Relaxed structures from a DFT study of an O vacancy near the interface of SiO2 on the polar faces of 4H-SiC

They can include metastable forms and reference structures, such as a clean host or a free molecule. Learned potentials proposed many of the starting structures, and made any amorphous part.

A periodic cell (C182H16O125Si240), relaxed in HSE06:
563
Lattice="10.6704 11.089 0 -11.524 11.089 0 -0.8096 0.6209 25.9901" pbc="T T T"
C 4.072 4.634 0.508
C 3.638 15.725 0.512
C -7.925 7.626 0.636
C 3.179 7.63 0.629
C -6.567 12.719 0.644
C 0.983 5.31 0.724
C -4.936 6.866 0.712
C 6.165 6.867 0.711
C -2.813 9.033 0.713
C 8.281 9.039 0.708
C -3.549 12.136 0.746
C 7.548 12.149 0.733
C 4.516 12.727 0.66
C 0.549 16.392 0.736
C 1.9 2.384 0.765
C -1.07 3.062 0.797
C -1.899 6.077 0.803
C 0.194 8.294 0.815
C -5.783 9.816 0.79
C 5.315 9.823 0.792
C -8.768 10.566 0.765
C 2.326 10.567 0.775
C -0.664 11.204 0.782
C 10.434 11.211 0.775
C 1.467 13.473 0.777
C -1.501 14.143 0.806
C -4.481 14.982 0.791
C 6.613 14.986 0.787
C -2.332 17.16 0.817
C -0.238 19.383 0.814
Si 2.764 5.856 1.175
Si -7.881 13.985 1.231
Si 3.207 13.989 1.245
Si 2.33 16.943 1.181
Si -6.216 8.087 1.34
Si 4.885 8.091 1.339
Si -4.055 10.328 1.28
Si 7.043 10.336 1.277
Si -5.779 16.221 1.301
Si 5.314 16.221 1.302
Si 0.62 3.587 1.388
Si -2.35 4.328 1.391
Si -0.215 6.589 1.443
Si -3.235 7.324 1.354
Si 1.905 8.823 1.352
Si -1.106 9.502 1.389
Si -7.051 11.046 1.366
Si 4.043 11.048 1.374
Si -10.054 11.755 1.388
Si 1.04 11.754 1.397
Si -4.915 13.266 1.362
Si 6.179 13.271 1.359
Si 0.187 14.671 1.401
Si -2.779 15.412 1.404
Si -0.646 17.678 1.447
Si -3.662 18.417 1.356
Si 1.475 19.913 1.35
Si -1.535 20.596 1.383
Si -1.882 12.456 1.513
Si 9.216 12.464 1.502
C 2.759 5.845 3.127
C 2.328 16.933 3.132
C -3.216 7.32 3.237
C -6.216 8.073 3.222
C 4.883 8.076 3.222
C 1.912 8.807 3.239
C -4.058 10.314 3.197
C 7.04 10.318 3.196
C -7.056 11.038 3.245
C -4.923 13.242 3.245
C 6.173 13.243 3.244
C -7.894 13.987 3.161
C 3.199 13.989 3.171
C -5.79 16.203 3.201
C 5.304 16.202 3.201
C -3.643 18.412 3.239
C 1.483 19.897 3.237
C 0.628 3.613 3.265
C -2.355 4.362 3.264
C -0.215 6.574 3.295
C -1.092 9.522 3.268
C 4.041 11.039 3.251
C -10.049 11.76 3.266
C 1.047 11.759 3.273
C -1.916 12.478 3.345
C 9.181 12.481 3.336
C 0.197 14.7 3.276
C -2.783 15.448 3.274
C -0.643 17.663 3.298
C -1.519 20.614 3.264
Si 2.35 4.127 3.821
Si 4.454 6.344 3.827
Si -4.502 8.573 3.837
Si 6.597 8.576 3.839
Si -6.209 14.478 3.846
Si 4.887 14.478 3.849
Si 1.919 15.216 3.83
Si 4.024 17.431 3.828
Si 0.216 1.899 3.922
Si -0.646 4.846 3.893
Si -3.656 5.596 3.856
Si 1.504 7.074 3.854
Si -1.511 7.805 3.892
Si -7.486 9.31 3.868
Si 3.612 9.309 3.871
Si 0.624 10.027 3.887
Si -2.367 10.751 3.905
Si 8.731 10.755 3.902
Si -5.348 11.519 3.865
Si 5.749 11.521 3.867
Si -8.333 12.27 3.858
Si 2.763 12.27 3.865
Si -0.211 12.986 3.931
Si -3.221 13.724 3.898
Si 7.877 13.726 3.892
Si -1.074 15.935 3.901
Si -4.082 16.687 3.859
Si 1.075 18.163 3.856
Si -1.938 18.897 3.893
Si 0.196 21.118 3.884
C 2.347 4.126 5.732
C -3.655 5.595 5.746
C 4.456 6.345 5.73
C 1.497 7.074 5.748
C -4.506 8.566 5.735
C 6.591 8.567 5.738
C -6.209 14.471 5.745
C 4.887 14.469 5.748
C 1.919 15.214 5.74
C -4.08 16.687 5.749
C 4.027 17.432 5.73
C 0.203 1.898 5.795
C -0.652 4.849 5.77
C -1.511 7.807 5.772
C -7.489 9.305 5.761
C 3.61 9.305 5.764
C 0.624 10.029 5.779
C -2.372 10.755 5.783
C 8.725 10.755 5.782
C -5.353 11.507 5.756
C 5.745 11.506 5.758
C -8.338 12.263 5.76
C 2.759 12.262 5.766
C -0.224 12.986 5.803
C -3.225 13.722 5.776
C 7.871 13.721 5.771
C -1.079 15.939 5.777
C 1.069 18.163 5.751
C -1.938 18.897 5.774
C 0.196 21.119 5.777
Si 0.643 3.629 6.379
Si -2.368 4.361 6.372
Si 2.765 5.844 6.383
Si -0.214 6.578 6.369
Si -3.232 7.327 6.36
Si -6.212 8.067 6.37
Si 4.887 8.068 6.374
Si 1.91 8.798 6.392
Si -1.085 9.531 6.4
Si -4.082 10.277 6.396
Si 7.016 10.278 6.4
Si -7.059 11.027 6.39
Si 4.039 11.026 6.396
Si -10.04 11.758 6.404
Si 1.057 11.757 6.409
Si -1.944 12.484 6.389
Si 9.154 12.485 6.386
Si -4.937 13.227 6.378
Si 6.16 13.226 6.38
Si -7.909 13.982 6.387
Si 3.188 13.981 6.393
Si 0.216 14.718 6.387
Si -2.795 15.451 6.377
Si -5.793 16.202 6.362
Si 5.303 16.199 6.361
Si 2.337 16.932 6.386
Si -0.641 17.668 6.375
Si -3.659 18.418 6.365
Si 1.482 19.888 6.391
Si -1.512 20.621 6.401
C -2.368 4.355 8.248
C -0.212 6.581 8.244
C -3.238 7.331 8.234
C -5.799 16.202 8.245
C 5.297 16.199 8.243
C -0.639 17.671 8.25
C -3.664 18.422 8.241
C 0.645 3.627 8.256
C 2.759 5.841 8.28
C -6.213 8.063 8.263
C 4.885 8.065 8.269
C -9.191 8.797 8.28
C 1.907 8.797 8.282
C -1.086 9.535 8.282
C -4.085 10.28 8.285
C 7.012 10.279 8.291
C -7.064 11.021 8.286
C 4.033 11.02 8.293
C -10.045 11.759 8.292
C 1.053 11.758 8.297
C -1.948 12.48 8.259
C 9.149 12.479 8.257
C -4.944 13.216 8.259
C 6.152 13.213 8.262
C -7.911 13.975 8.284
C 3.185 13.972 8.291
C 0.219 14.716 8.264
C -2.794 15.447 8.253
C 2.331 16.929 8.284
C -1.513 20.624 8.285
Si -1.057 3.104 8.847
Si -1.936 6.113 8.819
Si -4.534 14.947 8.836
Si 6.562 14.944 8.835
Si -2.362 17.205 8.828
Si 1.053 5.344 8.908
Si -4.936 6.829 8.884
Si -7.91 7.564 8.916
Si 3.188 7.565 8.919
Si 0.198 8.299 8.899
Si -2.803 9.045 8.898
Si -5.791 9.783 8.918
Si 5.306 9.784 8.929
Si -8.766 10.522 8.916
Si 2.33 10.522 8.922
Si -11.762 11.265 8.909
Si -0.665 11.266 8.909
Si -3.651 12.007 8.914
Si 7.446 12.006 8.918
Si -6.643 12.74 8.939
Si 4.453 12.738 8.948
Si -9.614 13.489 8.924
Si 1.482 13.488 8.932
Si -1.484 14.195 8.851
Si -7.491 15.697 8.918
Si 3.605 15.694 8.922
Si 0.625 16.434 8.916
Si -5.362 17.921 8.893
Si -0.229 19.389 8.904
Si -3.229 20.135 8.906
C -1.047 3.089 10.706
C -1.939 6.115 10.665
C -1.475 14.181 10.71
C -4.545 14.936 10.686
C 6.551 14.931 10.683
C -2.365 17.21 10.675
C 1.049 5.337 10.815
C -4.938 6.824 10.778
C -7.909 7.563 10.82
C 3.187 7.565 10.824
C 0.19 8.291 10.787
C -2.808 9.041 10.788
C -5.794 9.78 10.82
C 5.301 9.783 10.835
C -8.772 10.521 10.804
C 2.321 10.521 10.812
C -11.769 11.271 10.799
C -0.672 11.272 10.798
C -3.651 12.011 10.822
C 7.447 12.009 10.827
C -9.619 13.495 10.828
C 1.476 13.494 10.839
C -7.489 15.695 10.823
C 3.605 15.69 10.83
C 0.62 16.428 10.825
C -5.365 17.92 10.79
C -0.235 19.382 10.794
C -3.233 20.133 10.8
C -6.648 12.737 10.867
C 4.447 12.734 10.879
Si -2.37 4.349 11.086
Si -2.796 15.443 11.092
Si -5.331 5.087 11.386
Si -0.262 6.555 11.387
Si -3.222 7.293 11.375
Si -9.202 8.796 11.421
Si 1.89 8.795 11.423
Si -1.09 9.538 11.384
Si -4.084 10.278 11.429
Si 7.014 10.278 11.444
Si -10.055 11.761 11.408
Si 1.039 11.76 11.418
Si -4.923 13.252 11.449
Si -5.758 16.181 11.39
Si -0.689 17.648 11.402
Si -3.647 18.387 11.391
Si -1.515 20.629 11.398
Si -1.514 1.422 11.454
Si 0.599 3.617 11.454
Si 2.759 5.839 11.452
Si -6.202 8.055 11.457
Si 4.891 8.06 11.473
Si -7.078 10.996 11.478
Si 4.011 10.994 11.498
Si -1.942 12.514 11.45
Si 6.173 13.249 11.454
Si -7.927 13.988 11.5
Si 3.166 13.982 11.515
Si 0.171 14.706 11.464
Si 2.333 16.928 11.456
C -2.366 4.329 12.809
C -2.791 15.426 12.815
C -1.095 9.55 13.247
C -5.287 5.072 13.264
C -0.294 6.521 13.284
C -3.206 7.26 13.265
C -9.22 8.792 13.297
C 1.863 8.788 13.298
C -4.088 10.276 13.313
C 7.009 10.276 13.331
C -10.053 11.761 13.264
C 1.035 11.757 13.278
C -5.715 16.168 13.27
C -0.718 17.618 13.303
C -3.632 18.355 13.285
C -1.514 20.642 13.267
C -1.521 1.446 13.43
C 0.556 3.619 13.406
C 2.774 5.852 13.355
C -6.185 8.048 13.395
C 4.901 8.054 13.421
C -7.081 10.978 13.401
C 4 10.973 13.428
C -1.951 12.539 13.421
C -4.911 13.266 13.381
C 6.186 13.259 13.384
C 0.128 14.707 13.42
C 2.352 16.943 13.36
C -7.949 14.006 13.461
C 3.142 13.997 13.488
Si -0.912 4.785 13.836
Si -3.467 5.429 13.782
Si -1.512 7.804 13.819
Si -1.338 15.878 13.847
Si -3.894 16.522 13.791
Si -2.749 2.875 13.871
Si -6.546 6.291 13.918
Si 4.542 6.293 13.923
Si 1.408 7.061 13.89
Si -4.442 8.52 13.938
Si -10.483 10.04 13.884
Si 0.596 10.033 13.884
Si -2.38 10.772 13.906
Si 8.72 10.769 13.931
Si -3.177 13.968 13.87
Si 0.99 18.157 13.899
Si -1.937 18.9 13.851
Si 0.219 1.866 13.993
Si 2.236 4.191 14.04
Si 6.65 8.522 13.962
Si -7.539 9.213 14.033
Si -5.36 11.516 13.963
Si 5.73 11.512 13.973
Si -8.369 12.231 13.961
Si 2.709 12.221 14.005
Si -0.217 12.951 14.003
Si -6.184 14.502 13.961
Si 4.914 14.496 13.964
Si 1.809 15.284 14.049
Si 3.529 9.207 14.065
C -2.384 4.404 15.125
C -2.814 15.491 15.131
H 1.242 7.121 15.336
H 0.838 18.233 15.348
O -1.569 7.932 15.446
O -6.297 6.154 15.546
O -10.428 10.204 15.528
O 0.616 10.179 15.53
O -2.375 10.511 15.533
O -2.001 19.03 15.481
O 4.77 6.158 15.551
O -4.118 8.555 15.566
O 6.973 8.558 15.591
O 8.723 10.506 15.56
O -5.458 11.529 15.581
O 5.623 11.527 15.59
O -8.577 12.11 15.591
O 2.465 12.071 15.638
O -6.028 14.718 15.592
O 5.089 14.712 15.592
O 0.423 1.645 15.653
O 1.973 4.477 15.655
O -7.739 8.948 15.656
O 3.253 8.938 15.685
O -0.038 12.717 15.665
O 1.548 15.594 15.66
Si -2.62 8.997 16.08
Si -3.057 20.087 16.127
H -2.401 4.446 16.21
Si -9.998 11.621 16.22
H -2.833 15.531 16.216
Si 1.032 11.581 16.26
Si -6.364 16.002 16.519
Si 4.754 15.995 16.517
H -0.713 1.751 17.076
Si 2.37 5.123 17.096
O 2.39 6.737 17.101
Si -7.958 8.257 17.121
Si -5.306 11.844 17.143
H -1.153 12.875 17.065
Si 1.973 16.248 17.088
O 2.06 17.86 17.086
Si 2.983 8.25 17.154
Si 5.763 11.842 17.153
O -4.096 12.895 17.321
O 7.004 12.855 17.329
O -7.671 15.657 17.402
O 3.441 15.653 17.393
O -2.34 8.948 17.636
O -4.841 5.258 17.663
O -6.649 12.532 17.747
O 4.435 12.574 17.733
O -5.286 16.373 17.658
O -2.818 20.032 17.697
O -6.488 8.188 17.791
O 4.449 8.207 17.823
O -9.877 11.474 17.82
O -1.094 1.535 17.935
O -4.999 10.424 17.87
O 6.005 10.414 17.887
O 1.058 11.393 17.873
O -1.528 12.672 17.932
O 1.954 9.045 18.139
O -8.947 9.107 18.082
O 1.485 4.564 18.329
O 1.065 15.735 18.322
Si 8.169 13.236 18.378
Si -2.938 13.273 18.379
O -2.391 3.768 18.502
O -2.841 14.893 18.523
O -2.175 6.468 18.689
Si -5.472 9.089 18.658
Si 5.503 9.082 18.661
O -2.63 17.587 18.749
Si -2.635 8.008 18.905
Si -9.603 10.311 18.946
Si -3.192 19.096 18.953
O 6.72 8.098 19.065
O -4.232 8.16 19.132
Si 1.284 10.238 19.054
Si -6.991 13.295 19.139
Si 4.064 13.31 19.128
O 2.504 13.709 19.221
Si -5.691 16.128 19.248
Si -5.24 5.02 19.257
O -8.556 13.666 19.265
O -6.077 14.573 19.404
O 5.002 14.566 19.44
Si -2.418 5.065 19.473
Si -2.878 16.174 19.513
Si 1.867 3.683 19.649
Si 1.429 14.83 19.629
H -6.271 5.942 19.723
H -6.747 17.021 19.716
O -0.346 21.076 19.651
O 7.74 12.539 19.774
O -3.347 12.557 19.771
O -6.245 9.563 19.977
O 4.766 9.561 20.001
O -3.89 5.204 20.13
O -1.748 8.625 20.084
O -4.359 16.32 20.147
O 0.508 2.991 20.192
O 2.383 10.615 20.234
O -8.589 10.666 20.182
O 0.068 14.139 20.159
O 4.407 12.241 20.276
O -6.568 12.258 20.294
O -2.516 19.719 20.266
O -1.32 4.855 20.633
Si -0.712 9.758 20.609
Si -7.034 10.768 20.677
Si 3.954 10.758 20.692
O -1.797 15.94 20.684
Si -1.435 20.781 20.81
O 2.435 4.614 20.877
O 2.004 15.744 20.867
O -1.66 11.003 21.113
Si -2.764 12.202 21.228
Si -0.532 3.599 21.288
O 9.27 10.998 21.307
Si 8.24 12.251 21.275
Si -0.958 14.694 21.293
O -1.587 2.473 21.735
O 1.09 6.673 21.744
O -1.955 13.518 21.737
O 0.631 17.783 21.762
O -0.053 9.047 21.933
O -0.676 20.093 22.067
Si 1.662 5.219 22.174
O -6.537 10.672 22.217
O 4.478 10.694 22.227
O -4.069 11.902 22.178
O 6.906 12.007 22.185
Si 1.23 16.331 22.172
O 0.4 4.215 22.483
O -0.014 15.306 22.48
Si 0.257 7.669 22.708
Si -0.229 18.72 22.763
Si -5.413 11.514 23.043
Si 5.61 11.523 23.056
O -1.083 6.865 23.208
O -1.544 17.875 23.225
O 2.542 5.463 23.511
O 2.114 16.576 23.506
O -6.24 12.676 23.788
O 4.804 12.659 23.847
O 1.19 7.942 24.009
O 0.724 19.005 24.046
O -2.231 4.501 24.123
O -2.681 15.548 24.128
O -7.359 14.79 24.242
O 3.71 14.794 24.244
O -1.327 2.056 24.335
O -6.019 6.001 24.323
O -7.16 8.188 24.286
O 3.959 8.208 24.283
O -4.419 8.254 24.302
O -8.72 10.112 24.343
O 6.167 10.647 24.282
O -4.913 10.664 24.311
O -11.083 11.284 24.347
O -1.753 13.123 24.345
O -6.444 17.095 24.32
O -4.828 19.34 24.305
O 2.404 10.138 24.36
O -2.369 10.376 24.357
O 0.011 11.251 24.355
O -8.842 12.66 24.364
O 2.204 12.687 24.388
O -2.806 21.49 24.355
Si -1.471 5.927 24.468
Si -1.924 16.963 24.495
Si -7.828 16.257 24.612
Si 3.259 16.266 24.614
Si -7.387 13.284 24.736
Si -5.777 7.521 24.836
Si 5.332 7.524 24.835
Si -8.657 8.562 24.777
Si 2.462 8.58 24.77
Si 7.324 9.687 24.843
Si 3.663 13.298 24.765
Si -3.768 9.676 24.851
Si -9.58 11.333 24.912
Si 1.509 11.335 24.925
Si -1.453 11.63 24.911
Si 9.643 11.651 24.903
Si -2.284 3.153 25.061
Si -2.715 14.212 25.073
O -0.074 5.699 25.298
O 7.035 13.256 25.349
O -0.517 16.755 25.315
O -2.512 6.8 25.363
O -4.065 13.235 25.361
O -2.961 17.849 25.376
H 1.006 3.011 25.661
H -4.842 4.503 25.683
H -0.638 8.87 25.711
H -6.622 10.446 25.687
H 4.473 10.457 25.69
H 0.573 14.102 25.673
H -5.259 15.59 25.687
H -1.068 19.957 25.71
